Relaxed point defects in KBa3MgTa3N8 (P21/c)

Each is one defect in a periodic cell, named by the atoms that it adds and removes. Nearby atoms may have rearranged, and its site needn't be the most stable one. Unless it was free, the lattice is the bulk crystal's, which may come from another functional.

Ba in place of one N atom (Ba25K8Mg8N63Ta24, charge +5), loosely relaxed in r2SCAN:
128
Lattice="11.8548 0 -0.0008 0 11.9948 0 -0.2337 0 16.4497" pbc="T T T"
N 3.8 3.727 0.261
N 5.407 8.862 0.529
N 9.697 3.907 0.585
N 11.297 8.927 0.708
Ba 4.402 11.263 0.799
Ba 10.329 11.431 0.872
Ta 7.258 8.965 0.997
Ba 4.504 6.391 1.175
Ta 1.246 9.032 1.218
Mg 7.781 3.455 1.297
Ba 10.106 6.486 1.268
N 7.625 10.883 1.323
N 1.63 11.062 1.302
N 0.85 5.212 1.824
Mg 2.447 3.954 1.97
N 6.707 5.028 1.959
N 1.896 2.015 2.343
N 7.629 1.79 2.427
N 7.682 7.899 2.611
Ba 5.091 2.837 2.828
Ta 1.407 0.237 2.906
Ba 10.854 3.153 2.911
N 1.545 8.106 2.929
Ta 7.291 11.992 2.903
N 11.347 0.328 3.227
N 5.352 11.914 3.205
Ta 7.439 6.114 3.339
Ta 1.477 6.202 3.336
K 4.065 9.139 3.488
K 10.065 9.089 3.52
N 3.272 5.359 3.573
N 9.208 5.41 3.838
N 8.385 11.379 4.415
N 2.395 11.675 4.498
Ta 10.18 0.105 4.832
Ta 4.302 0.12 4.857
K 7.686 3.117 4.924
N 0.389 5.924 4.936
N 6.238 6.183 4.894
K 1.876 2.95 5.065
Ta 4.313 6.045 5.233
N 4.584 1.982 5.328
Ta 10.318 5.982 5.389
Ba 7.006 9.014 5.506
N 9.958 1.872 5.568
Ba 1.018 8.812 5.702
N 3.793 7.731 5.877
N 9.927 7.716 5.97
N 10.967 10.914 6.058
N 5.014 10.987 6.172
N 4.114 4.892 6.786
Ba 7.347 0.38 6.987
Ta 4.596 2.957 7.044
N 10.048 4.84 6.96
Ba 1.252 0.108 7.121
Mg 4.062 9.448 7.087
Mg 9.998 9.427 7.095
Ta 10.423 2.879 7.205
Ba 7.299 5.368 7.417
N 0.426 2.769 7.496
Ba 1.379 5.181 7.518
N 6.354 2.939 7.713
N 8.176 9.912 7.841
N 2.309 9.709 8.126
N 3.453 2.174 8.352
N 9.477 2.138 8.694
N 11.218 9.11 8.749
N 5.308 9.202 8.724
Ba 4.137 6.891 8.863
Mg 1.597 2.423 9.147
Ba 10.162 6.705 9.055
Ta 7.122 9.129 9.228
Mg 7.617 2.615 9.321
Ba 4.32 11.781 9.261
Ba 10.099 11.607 9.43
N 7.456 7.176 9.454
Ta 1.105 9.057 9.453
N 1.499 7.117 9.828
N 0.727 0.806 10.022
N 6.597 1.064 10.263
N 1.579 4.048 10.345
N 7.474 4.35 10.427
Ba 4.702 3.177 10.553
N 7.463 10.076 10.94
Ba 10.673 2.905 11.024
Ta 7.086 6.075 11.021
Ta 1.208 5.682 11.136
N 1.147 10.021 11.234
N 5.127 6.103 11.384
K 4.022 9.13 11.442
N 11.139 5.72 11.556
Ta 1.343 11.945 11.554
Ta 7.316 11.899 11.557
K 9.904 9.144 11.802
N 3.244 0.462 11.879
N 9.11 0.538 12.106
N 8.181 6.687 12.589
K 7.26 2.946 12.725
N 2.232 5.854 12.842
K 2.099 2.921 12.902
N 0.301 0.682 13.122
Ta 4.178 5.8 13.071
Ta 9.922 5.932 13.09
Ba 1.081 8.214 13.143
N 6.14 11.733 13.13
Ta 4.252 11.974 13.488
Ta 10.303 0.278 13.636
Ba 6.701 8.96 13.551
N 4.697 4.012 13.731
N 9.528 4.206 13.911
N 3.685 10.305 14.163
N 4.735 7.083 14.331
N 10.785 7.081 14.34
N 10.328 10.506 14.309
Ba 1.153 10.816 15.013
N 4.146 1.253 15.066
Ba 7.072 5.946 15.211
N 9.779 1.316 15.257
Mg 9.998 8.724 15.33
Ta 4.861 3.057 15.387
Ta 9.012 3.112 15.415
Mg 3.888 8.617 15.355
Ba 7.206 0.233 15.501
Ba 1.02 5.894 15.639
N 6.923 2.997 15.668
N 8.059 8.368 15.949
Ba 1.524 1.991 16.205
N 2.002 8.316 16.16

Ba in place of one N atom (Ba25K8Mg8N63Ta24, charge -1, atomic moments summing to 1 μB), loosely relaxed in r2SCAN:
128
Lattice="11.8548 0 -0.0008 0 11.9948 0 -0.2337 0 16.4497" pbc="T T T"
N 5.528 8.478 0.406
Ba 4.344 10.795 0.509
N 11.421 8.545 0.573
Ba 10.216 10.903 0.622
Mg 7.44 3.6 1.036
Ta 1.372 8.758 1.046
Ba 10.444 6.045 1.126
Ta 7.222 8.869 1.147
N 1.629 10.751 1.146
Ba 4.362 1.977 1.341
Mg 1.656 3.652 1.289
N 7.407 10.876 1.26
Ba 4.285 6.247 1.389
N 6.78 5.223 2.033
N 1.55 1.664 2.068
N 7.611 1.854 2.136
Ba 10.696 2.61 2.236
N 0.609 4.854 2.554
Ta 1.299 11.894 2.704
Ta 7.225 0.122 2.803
N 1.765 7.868 2.769
N 7.314 8.16 3.009
N 11.218 11.818 3.023
N 5.321 0.21 3.238
Ta 7.485 6.27 3.422
K 10.004 8.966 3.428
Ta 1.508 6.131 3.611
K 4.216 9.04 3.56
N 9.371 5.755 3.698
Ba 5.261 3.494 3.817
N 3.317 5.515 4.1
N 2.364 11.413 4.318
N 8.345 11.723 4.394
K 1.524 2.952 4.596
K 8.317 3.197 4.602
Ta 10.266 0.1 4.719
Ta 4.151 0.106 4.816
N 6.381 5.914 5.043
N 10.592 1.953 5.249
N 0.455 6.42 5.232
Ta 10.358 6.162 5.362
N 3.868 1.857 5.634
Ta 4.473 6.078 5.586
Ba 1.113 9.092 5.568
Ba 6.943 8.845 5.729
N 10.974 10.965 6.036
N 9.743 7.79 6.052
N 4.977 10.966 6.067
N 4.167 7.83 6.166
N 10.072 4.823 6.78
Ba 7.271 0.257 6.904
Ba 1.425 0.429 6.99
Ta 10.479 2.875 7.023
N 4.21 4.895 7.127
Mg 9.981 9.562 7.092
Mg 4.098 9.564 7.235
Ta 4.402 2.881 7.256
Ba 7.364 4.997 7.548
Ba 1.433 5.176 7.489
N 6.21 2.617 7.708
N 0.319 2.815 7.813
N 8.182 9.887 8.001
N 2.244 9.996 7.952
N 9.241 2.105 8.266
N 3.352 2.177 8.663
N 11.186 9.327 8.747
Ba 10.09 6.939 8.822
N 5.293 9.308 8.922
Ba 4.224 6.884 9.04
Mg 7.491 2.397 9.317
N 1.412 7.188 9.348
Ta 1.13 9.174 9.278
Mg 1.558 2.557 9.442
Ta 7.116 9.117 9.393
N 7.397 7.123 9.534
Ba 4.357 11.806 9.47
Ba 10.211 11.773 9.452
N 6.64 0.937 10.425
N 0.623 1.058 10.442
N 7.703 4.188 10.366
N 1.504 4.349 10.445
Ba 10.532 3.231 10.642
Ba 4.66 2.994 11.019
Ta 7.169 5.867 11.043
Ta 1.125 6.11 10.962
N 1.332 10.012 11.061
N 7.513 9.96 11.135
N 5.22 5.69 11.259
N 11.028 6.113 11.267
K 10.061 8.972 11.669
K 3.973 9.101 11.663
Ta 7.437 11.816 11.721
Ta 1.434 11.859 11.661
N 3.329 0.34 11.984
N 9.281 0.465 12.053
N 2.296 6.792 12.413
N 8.165 6.306 12.711
Ta 4.047 5.965 12.82
K 1.307 2.917 12.854
K 7.74 2.961 12.908
Ta 10.082 5.856 12.965
N 0.427 11.896 13.344
N 10.391 3.975 13.435
N 6.385 11.735 13.368
N 3.605 4.242 13.588
Ta 4.419 11.899 13.601
Ta 10.34 11.923 13.639
Ba 1 9.089 13.817
Ba 6.963 9.072 13.839
N 4.983 7.063 14.009
N 10.889 6.971 14.241
N 3.959 10.173 14.242
N 9.931 10.189 14.266
Ta 4.46 2.923 14.766
Ba 1.331 5.602 14.994
N 4.058 1.006 15.199
N 10.092 1.122 15.187
Ta 10.283 3.132 15.241
Mg 4.023 8.324 15.205
Ba 6.998 5.858 15.314
Mg 9.995 8.385 15.334
Ba 1.275 0.966 15.743
Ba 7.297 0.975 15.701
N 5.869 3.4 15.89
N 2.233 7.988 16.12
N 0.038 3.448 16.175
N 8.918 3.811 16.375
N 8.25 8.171 16.355

Ba in place of one N atom (Ba25K8Mg8N63Ta24, charge -3), relaxed in r2SCAN:
128
Lattice="11.8548 0 -0.0008 0 11.9948 0 -0.2337 0 16.4497" pbc="T T T"
N 9.428 4.034 0.408
N 11.336 8.719 0.47
Ba 10.26 11.214 0.65
N 5.444 8.63 0.654
N 1.247 11.057 0.666
Ba 4.232 11.042 0.756
Mg 1.681 3.651 0.956
Ta 7.27 8.84 1.044
Mg 7.612 3.516 1.191
Ba 4.476 6.116 1.174
Ta 1.216 9.054 1.18
N 7.499 10.819 1.2
Ba 10.335 6.436 1.385
N 2.009 1.887 1.958
N 0.811 5.067 2.063
N 7.616 1.703 2.175
Ta 1.214 0.214 2.311
N 6.636 4.901 2.309
Ba 4.636 2.695 2.493
Ba 10.665 3.128 2.728
N 7.741 7.87 2.719
Ta 7.241 11.952 2.781
N 1.23 7.983 2.92
N 11.224 0.413 3.025
N 5.306 11.93 3.109
K 4.234 8.781 3.339
Ta 1.505 6.137 3.454
Ta 7.498 6.088 3.489
K 10.179 8.968 3.615
N 3.444 5.769 3.749
N 9.287 5.374 3.945
N 8.406 11.37 4.288
Ba 1.446 10.152 4.511
Ta 10.174 0.162 4.668
K 7.422 3.01 4.697
K 1.681 2.769 4.756
Ta 4.461 0.133 4.884
N 0.448 5.657 5.058
N 6.411 6.261 5.109
N 4.384 2.04 5.284
Ta 4.464 6.142 5.412
N 9.853 1.897 5.508
Ta 10.403 5.871 5.516
Ba 7.061 8.984 5.615
N 11.01 10.956 5.867
N 10.097 7.65 6.083
N 4.039 7.853 6.083
N 5.357 11.108 6.152
Ba 1.183 7.914 6.628
Ba 7.557 0.355 6.926
N 4.296 4.885 6.938
Mg 10.198 9.499 7.013
Mg 4.118 9.711 7.036
Ta 4.561 2.895 7.069
N 10.065 4.738 7.099
Ta 10.38 2.771 7.208
Ba 1.225 11.926 7.346
Ba 1.492 4.827 7.548
Ba 7.319 5.193 7.479
N 0.365 2.519 7.585
N 6.351 2.726 7.676
N 8.429 9.886 7.92
N 3.427 2.179 8.438
N 5.528 9.415 8.626
N 2.621 9.734 8.584
N 9.387 2.014 8.669
N 11.469 9.34 8.673
Ba 10.244 6.845 8.943
Ba 4.255 7.128 8.867
Mg 1.591 2.337 9.283
Ta 7.265 9.179 9.259
Mg 7.544 2.522 9.366
N 7.455 7.185 9.404
Ba 4.444 11.809 9.407
N 1.464 7.054 9.588
Ba 10.108 11.572 9.587
Ta 1.215 9.058 9.654
N 0.734 0.731 10.15
N 1.57 4.068 10.414
N 7.482 4.312 10.417
N 6.551 1.141 10.509
Ba 4.675 3.259 10.654
Ba 10.607 2.968 10.957
Ta 7.12 6.076 10.976
N 7.618 10.163 10.957
Ta 1.203 5.794 11.078
N 11.111 5.72 11.347
N 5.178 6.16 11.322
N 1.13 9.897 11.461
Ta 1.394 11.828 11.663
Ta 7.382 11.946 11.703
K 3.783 8.925 11.806
K 10.112 9.026 11.844
N 3.288 0.313 11.999
N 9.17 0.686 12.091
N 8.192 6.692 12.523
N 2.274 6.124 12.711
K 7.362 2.996 12.931
Ta 9.987 5.976 12.941
K 1.807 3.078 13.012
Ta 4.203 5.833 13.002
N 0.306 0.333 13.22
N 6.302 11.759 13.328
N 4.527 3.951 13.4
Ta 4.361 11.884 13.618
Ta 10.248 0.168 13.658
N 9.677 4.237 13.749
Ba 6.822 8.999 13.71
N 10.832 7.196 14.096
Ba 0.909 9.552 14.285
N 3.899 10.189 14.29
N 9.944 10.4 14.267
N 4.879 6.964 14.351
N 4.166 1.153 15.109
N 9.882 1.314 15.194
Ta 4.475 3.136 15.217
Ba 7.302 5.669 15.162
Ba 1.141 6.018 15.259
Mg 9.874 8.551 15.277
Ta 10.195 3.287 15.406
Mg 4.013 8.451 15.431
Ba 1.385 1.188 15.581
Ba 7.174 0.828 15.765
N 0.175 3.522 15.752
N 6.191 3.296 15.97
N 8.04 8.136 16.016
N 3.204 3.942 16.381
N 2.236 8.26 16.41

Ba in place of one N atom (Ba25K8Mg8N63Ta24, charge +2, atomic moments summing to 0.5 μB), loosely relaxed in r2SCAN:
128
Lattice="11.8548 0 -0.0008 0 11.9948 0 -0.2337 0 16.4497" pbc="T T T"
N 3.213 3.876 0.05
N 9.472 3.976 0.325
N 5.43 8.765 0.588
N 11.313 8.834 0.705
Ba 4.402 11.21 0.699
Ba 10.304 11.288 0.794
Ta 7.264 8.951 1.04
Ba 4.621 6.222 1.121
Mg 7.686 3.57 1.209
N 7.536 10.934 1.205
Ba 10.131 6.443 1.276
Ta 1.254 8.962 1.259
N 1.59 10.977 1.33
Mg 2.066 3.858 1.722
N 0.701 5.27 2.003
N 7.681 1.795 2.275
N 1.791 1.959 2.321
N 6.712 5.002 2.269
Ba 4.941 2.837 2.584
N 7.704 7.95 2.699
Ta 7.285 0.029 2.816
Ba 10.683 3.073 2.759
Ta 1.36 0.194 2.892
N 1.527 8.127 3.023
N 5.339 0.01 3.124
N 11.286 0.293 3.192
Ta 1.516 6.225 3.427
K 4.109 9.106 3.417
Ta 7.505 6.178 3.493
K 10.13 9.065 3.543
N 3.346 5.459 3.623
N 9.296 5.439 3.902
N 8.363 11.396 4.352
N 2.401 11.705 4.492
Ta 10.15 0.117 4.802
Ta 4.311 0.183 4.794
K 7.576 3.124 4.797
K 1.86 2.98 4.967
N 0.475 6.021 5.079
N 6.347 6.307 5.072
N 4.554 2.058 5.256
Ta 4.4 6.095 5.265
Ta 10.387 6.01 5.451
N 9.89 1.89 5.551
Ba 7.033 9.057 5.576
Ba 1.051 8.82 5.724
N 3.835 7.773 5.887
N 10.95 10.935 6.034
N 9.94 7.732 6.05
N 5.052 11.062 6.113
N 4.2 4.917 6.814
Ba 7.411 0.417 6.943
Ta 4.62 2.962 7.02
N 10.116 4.848 7.008
Mg 4.092 9.521 7.023
Ba 1.286 0.115 7.089
Mg 10.028 9.477 7.134
Ta 10.417 2.872 7.194
N 0.419 2.704 7.486
Ba 1.457 5.109 7.515
Ba 7.351 5.318 7.484
N 6.386 2.866 7.675
N 8.25 10.002 7.971
N 2.365 9.735 8.097
N 3.46 2.2 8.33
N 5.363 9.233 8.606
N 9.466 2.159 8.699
Ba 4.171 6.954 8.819
N 11.277 9.181 8.766
Ba 10.205 6.775 9.019
Mg 1.61 2.407 9.153
Ta 7.11 9.18 9.276
Ba 4.41 11.806 9.3
Mg 7.592 2.603 9.359
Ta 1.181 9.056 9.426
N 7.503 7.235 9.489
Ba 10.174 11.646 9.471
N 1.518 7.08 9.659
N 0.834 0.751 10.006
N 6.606 1.136 10.41
N 1.514 4.042 10.366
N 7.385 4.369 10.402
Ba 4.675 3.205 10.648
Ta 7.054 6.102 11.022
N 7.171 10.093 11.045
Ba 10.711 2.859 11.052
Ta 1.233 5.748 11.076
N 1.332 9.953 11.219
N 5.103 6.194 11.342
N 11.179 5.947 11.528
Ta 1.47 11.88 11.537
K 4.079 9.112 11.567
K 9.62 9.067 11.719
Ta 7.319 11.927 11.673
N 3.358 0.389 11.909
N 9.218 0.359 12.054
N 8.143 6.599 12.61
N 2.223 6.017 12.767
K 1.928 2.949 12.948
K 7.232 2.99 12.854
Ta 9.907 5.835 13.031
Ta 4.169 5.853 13.039
N 0.373 0.507 13.076
Ba 0.694 8.173 13.071
N 6.305 11.976 13.356
N 4.54 4.003 13.511
N 9.641 3.974 13.535
Ta 4.364 0.012 13.582
Ta 10.396 0.074 13.611
Ba 6.688 9.08 13.828
N 3.98 10.273 14.248
N 10.44 10.261 14.199
N 10.627 6.852 14.448
N 4.818 6.982 14.409
Ba 1.311 10.627 14.982
N 4.045 1.247 15.096
N 10.053 1.201 15.228
Ba 7.214 5.738 15.169
Ta 4.384 3.188 15.314
Ta 10.004 3.168 15.253
Mg 3.925 8.508 15.39
Mg 9.989 8.595 15.353
Ba 1.091 5.775 15.62
Ba 7.232 0.977 15.736
Ba 1.353 1.593 16.049
N 8.078 8.267 16.045
N 6.035 3.365 16.174
N 2.076 8.282 16.242

Ba in place of one N atom (Ba25K8Mg8N63Ta24, charge +4, atomic moments summing to 0.5 μB), loosely relaxed in r2SCAN:
128
Lattice="11.8548 0 -0.0008 0 11.9948 0 -0.2337 0 16.4497" pbc="T T T"
N 3.282 3.829 0.147
N 9.439 3.887 0.222
N 5.413 8.823 0.554
N 11.275 8.86 0.784
Ba 4.457 11.246 0.752
Ba 10.324 11.309 0.81
Ta 7.257 8.957 1.016
Ba 4.632 6.293 1.14
Mg 7.679 3.482 1.176
Ba 10.126 6.431 1.234
Ta 1.246 9.046 1.194
N 7.576 10.919 1.25
N 1.577 11.079 1.274
Mg 2.233 3.958 1.948
N 0.705 5.276 1.936
N 6.73 4.999 2.128
N 7.759 1.778 2.325
N 1.787 2.011 2.41
Ba 5.014 2.821 2.639
N 7.652 7.926 2.661
Ta 7.321 0.017 2.861
Ta 1.368 0.213 2.92
Ba 10.651 3.066 2.876
N 1.662 8.142 2.89
N 5.374 0.012 3.147
N 11.298 0.264 3.213
Ta 7.469 6.146 3.429
Ta 1.482 6.266 3.369
K 4.194 9.101 3.432
K 10.051 9.072 3.533
N 3.252 5.346 3.574
N 9.259 5.43 3.862
N 8.371 11.376 4.405
N 2.416 11.661 4.481
Ta 10.158 0.113 4.833
Ta 4.324 0.153 4.813
K 7.58 3.121 4.863
K 1.891 2.986 5.041
N 0.407 6.157 5.008
N 6.273 6.219 4.986
Ta 4.331 6.037 5.223
N 4.568 2.017 5.298
Ta 10.325 6.055 5.413
N 9.932 1.913 5.523
Ba 7.038 9.001 5.616
Ba 1.064 8.902 5.651
N 3.77 7.719 5.83
N 9.785 7.747 6.015
N 5.043 11.016 6.124
N 10.947 10.962 6.096
N 4.125 4.889 6.785
Ba 7.387 0.402 6.985
Ta 4.62 2.958 7.046
N 10.112 4.875 6.966
Mg 4.074 9.446 7.003
Ba 1.312 0.144 7.109
Mg 10.007 9.46 7.132
Ta 10.435 2.902 7.175
N 0.435 2.767 7.477
Ba 1.383 5.214 7.489
Ba 7.337 5.366 7.471
N 6.393 2.921 7.687
N 8.247 9.991 8.025
N 2.366 9.734 8.084
N 3.498 2.177 8.374
N 5.379 9.115 8.54
N 9.484 2.179 8.675
N 11.281 9.131 8.728
Ba 4.181 6.861 8.845
Ba 10.195 6.754 9.036
Mg 1.634 2.462 9.135
Mg 7.617 2.626 9.349
Ta 7.09 9.143 9.295
Ba 4.417 11.745 9.254
Ta 1.176 9.048 9.406
Ba 10.186 11.649 9.412
N 7.535 7.215 9.549
N 1.548 7.09 9.699
N 0.845 0.772 9.942
N 6.65 1.104 10.358
N 1.466 4.063 10.387
N 7.424 4.349 10.468
Ba 4.719 3.14 10.667
Ba 10.72 2.875 10.998
Ta 1.224 5.767 11.109
Ta 7.083 6.083 11.077
N 7.03 10.067 11.069
N 1.279 9.976 11.195
N 5.137 6.186 11.421
K 4.042 9.078 11.505
Ta 1.453 11.901 11.474
N 11.173 6.005 11.578
K 9.615 9.089 11.692
Ta 7.289 11.898 11.655
N 3.347 0.382 11.871
N 9.213 0.225 12.036
N 8.162 6.603 12.683
N 2.222 6.025 12.802
K 1.943 2.925 12.93
K 7.24 2.963 12.895
N 0.345 0.575 13.002
Ta 4.159 5.82 13.087
Ta 9.924 5.851 13.083
Ba 0.715 8.259 13.142
N 6.29 0.087 13.353
Ta 4.353 0.022 13.531
N 9.668 3.954 13.548
Ta 10.416 0.064 13.566
N 4.51 3.962 13.57
Ba 6.646 9.007 13.782
N 3.982 10.262 14.152
N 10.569 10.291 14.252
N 10.663 6.81 14.537
N 4.76 6.92 14.509
Ba 1.469 10.863 14.924
N 3.763 1.186 15.056
N 10.016 1.244 15.167
Ta 10.135 3.183 15.225
Ba 7.189 5.704 15.214
Ta 4.367 3.091 15.336
Mg 3.906 8.55 15.366
Mg 10.012 8.612 15.384
Ba 1.215 5.871 15.638
Ba 7.318 0.847 15.739
N 8.07 8.286 16.011
N 6.066 3.128 16.123
N 1.979 8.423 16.083
Ba 1.322 1.81 16.273

Ba in place of one N atom (Ba25K8Mg8N63Ta24, charge -2, atomic moments summing to 0.6 μB), relaxed in r2SCAN:
128
Lattice="11.8548 0 -0.0008 0 11.9948 0 -0.2337 0 16.4497" pbc="T T T"
N 9.427 4.029 0.406
N 11.339 8.734 0.467
N 5.449 8.626 0.647
Ba 4.249 11.039 0.739
N 1.242 11.079 0.688
Ba 10.266 11.222 0.664
Mg 1.678 3.661 0.953
Ta 7.275 8.839 1.036
Mg 7.613 3.523 1.192
Ba 4.5 6.107 1.165
Ta 1.215 9.057 1.179
N 7.501 10.82 1.187
Ba 10.344 6.433 1.371
N 1.999 1.873 1.917
N 0.794 5.035 2.105
N 7.614 1.703 2.168
Ta 1.279 0.192 2.34
N 6.646 4.898 2.334
Ba 4.651 2.687 2.474
Ba 10.658 3.101 2.718
N 7.747 7.866 2.711
Ta 7.242 11.949 2.77
N 1.209 7.966 2.909
N 11.273 0.372 3.063
N 5.313 11.923 3.114
K 4.22 8.788 3.322
Ta 1.503 6.13 3.463
Ta 7.508 6.095 3.499
K 10.152 8.955 3.615
N 3.442 5.767 3.745
N 9.299 5.384 3.958
N 8.404 11.372 4.281
Ba 1.392 10.146 4.492
Ta 10.172 0.152 4.676
K 1.675 2.777 4.744
K 7.424 3.003 4.683
Ta 4.415 0.122 4.868
N 0.488 5.665 5.108
N 6.417 6.298 5.121
N 4.397 2.028 5.265
Ta 4.474 6.14 5.399
N 9.862 1.898 5.504
Ta 10.432 5.861 5.518
Ba 7.049 9.014 5.606
N 11.002 10.941 5.874
N 10.152 7.634 6.11
N 4.005 7.831 6.099
N 5.333 11.114 6.137
Ba 1.18 7.931 6.66
Ba 7.54 0.357 6.925
N 4.288 4.879 6.909
Ta 4.565 2.89 7.046
Mg 10.189 9.494 7.03
Mg 4.108 9.714 7.035
N 10.084 4.746 7.106
Ta 10.378 2.771 7.207
Ba 1.215 11.925 7.351
Ba 7.342 5.181 7.479
N 0.356 2.521 7.608
Ba 1.535 4.783 7.588
N 6.343 2.731 7.677
N 8.416 9.884 7.911
N 3.404 2.204 8.406
N 5.519 9.42 8.618
N 2.611 9.728 8.587
N 9.372 2.022 8.658
N 11.461 9.333 8.691
Ba 4.252 7.14 8.874
Ba 10.222 6.852 8.958
Mg 1.584 2.321 9.306
Ta 7.256 9.182 9.255
Mg 7.536 2.52 9.37
N 7.441 7.186 9.398
Ba 4.439 11.818 9.401
N 1.475 7.057 9.6
Ba 10.102 11.582 9.59
Ta 1.212 9.061 9.67
N 0.729 0.715 10.155
N 1.568 4.065 10.417
N 7.478 4.317 10.406
N 6.545 1.14 10.505
Ba 4.672 3.257 10.652
Ba 10.594 2.976 10.957
Ta 7.114 6.078 10.973
N 7.614 10.165 10.951
Ta 1.201 5.793 11.082
N 11.109 5.723 11.344
N 5.173 6.163 11.314
N 1.136 9.894 11.476
Ta 1.397 11.826 11.671
Ta 7.38 11.947 11.7
K 3.786 8.93 11.81
K 10.102 9.034 11.849
N 3.289 0.322 11.995
N 9.168 0.684 12.094
N 8.2 6.695 12.509
N 2.273 6.127 12.709
K 7.359 2.997 12.922
Ta 9.99 5.978 12.942
K 1.81 3.078 13.008
Ta 4.203 5.834 12.998
N 0.31 0.329 13.228
N 6.304 11.761 13.326
N 4.532 3.954 13.394
Ta 4.365 11.891 13.614
Ta 10.251 0.172 13.662
N 9.675 4.237 13.742
Ba 6.823 9.006 13.707
N 10.833 7.196 14.101
N 4.878 6.964 14.346
Ba 0.902 9.539 14.275
N 3.905 10.197 14.291
N 9.949 10.406 14.273
N 4.173 1.158 15.106
Ba 7.303 5.672 15.147
N 9.894 1.316 15.202
Ta 4.474 3.143 15.213
Ba 1.153 6.019 15.247
Mg 9.874 8.557 15.276
Ta 10.197 3.291 15.401
Mg 4.015 8.452 15.425
Ba 1.398 1.199 15.579
Ba 7.182 0.841 15.757
N 0.174 3.529 15.756
N 6.181 3.312 15.981
N 8.042 8.132 16.01
N 3.195 3.948 16.371
N 2.238 8.273 16.41

Ba in place of one K atom (Ba25K7Mg8N64Ta24, charge +1), loosely relaxed in r2SCAN:
128
Lattice="11.8548 0 -0.0008 0 11.9948 0 -0.2337 0 16.4497" pbc="T T T"
N 9.477 3.895 0.123
N 3.595 3.828 0.372
N 5.451 8.765 0.544
N 11.375 8.708 0.572
Ba 10.262 11.088 0.655
Ba 4.387 11.153 0.773
Mg 7.65 3.552 1.038
Mg 1.731 3.464 1.096
Ta 1.324 8.882 1.099
Ba 4.416 6.293 1.222
Ba 10.313 6.272 1.249
Ta 7.222 8.898 1.176
N 1.607 10.854 1.252
N 7.557 10.866 1.37
N 0.815 5.035 2.041
N 6.731 5.04 2.066
N 1.65 1.74 2.223
N 7.749 1.816 2.172
Ba 10.691 2.872 2.526
Ba 4.779 2.981 2.715
N 1.691 7.967 2.824
Ta 1.293 11.985 2.819
Ta 7.288 0.123 2.866
N 7.396 7.984 2.938
N 5.339 0.227 3.135
N 11.205 11.925 3.136
Ta 1.589 6.112 3.39
Ta 7.47 6.1 3.437
K 4.205 8.976 3.504
K 9.929 9.101 3.463
N 3.421 5.46 3.789
N 9.342 5.552 3.777
N 2.408 11.391 4.35
N 8.312 11.697 4.515
K 1.618 3.081 4.718
Ta 4.227 0.068 4.755
Ta 10.208 0.189 4.811
K 7.743 2.989 4.793
N 0.498 6.097 5.028
N 6.426 5.915 5.098
N 10.411 2.086 5.235
Ta 4.475 5.956 5.402
Ta 10.416 6.085 5.358
N 4.001 1.849 5.505
Ba 1.046 8.984 5.505
Ba 6.983 8.777 5.707
N 4.117 7.69 6.024
N 10.014 7.824 5.978
N 5.047 10.89 5.98
N 10.956 11.12 6.176
Ba 1.489 0.374 6.891
N 4.108 4.793 6.943
N 10.165 4.912 6.925
Ta 10.473 2.928 7.034
Ba 7.216 0.127 7.08
Mg 4.099 9.462 7.08
Mg 10.064 9.572 7.127
Ta 4.432 2.829 7.171
Ba 7.406 5.008 7.544
Ba 1.4 5.211 7.499
N 6.257 2.673 7.613
N 0.353 2.766 7.758
N 2.273 9.922 7.849
N 8.256 9.722 8.079
N 9.255 2.188 8.306
N 3.404 2.104 8.62
N 5.295 9.213 8.766
N 11.279 9.323 8.816
Ba 4.295 6.757 8.929
Ba 10.074 7.014 8.855
Mg 7.471 2.399 9.273
Ta 1.247 9.162 9.268
Mg 1.582 2.53 9.396
Ta 7.061 9.044 9.408
Ba 10.366 11.861 9.359
N 1.596 7.189 9.48
Ba 4.196 11.62 9.52
N 7.341 7.058 9.567
N 6.597 0.847 10.238
N 7.56 4.13 10.439
N 1.521 4.288 10.504
N 0.631 1.166 10.58
Ba 10.471 3.278 10.602
Ba 4.72 2.958 10.925
N 1.654 10.144 10.944
Ta 1.179 6.069 11.03
Ta 7.123 5.846 11.101
N 7.217 9.91 11.198
N 11.08 6.137 11.295
N 5.181 5.771 11.422
K 9.858 9 11.639
Ta 7.361 11.809 11.616
K 4.082 8.895 11.71
Ta 1.469 11.916 11.72
N 9.247 0.349 11.92
N 3.266 0.644 12.146
N 2.227 6.531 12.65
N 8.202 6.305 12.705
Ba 1.436 3.021 12.936
K 7.716 2.913 13.028
Ta 4.052 5.843 13.035
Ta 10.113 5.874 12.989
N 6.33 0.058 13.284
N 0.381 11.812 13.352
N 10.383 3.981 13.454
Ta 10.27 11.908 13.568
Ta 4.398 0.013 13.658
N 3.858 3.999 13.654
Ba 0.955 9.032 13.774
Ba 6.872 9.164 13.918
N 4.022 10.249 14.207
N 9.805 10.209 14.228
N 4.852 6.943 14.334
N 10.851 6.983 14.318
N 9.959 1.155 15.063
N 4.113 1.131 15.248
Ba 7.162 5.819 15.246
Ta 10.381 3.105 15.254
Mg 3.998 8.51 15.332
Mg 9.931 8.467 15.348
Ta 4.382 3.116 15.379
Ba 1.25 5.793 15.358
Ba 1.361 0.745 15.77
Ba 7.27 0.9 15.783
N 0.333 3.171 15.814
N 6.218 3.311 15.776
N 2.171 8.182 16.139
N 8.14 8.181 16.279
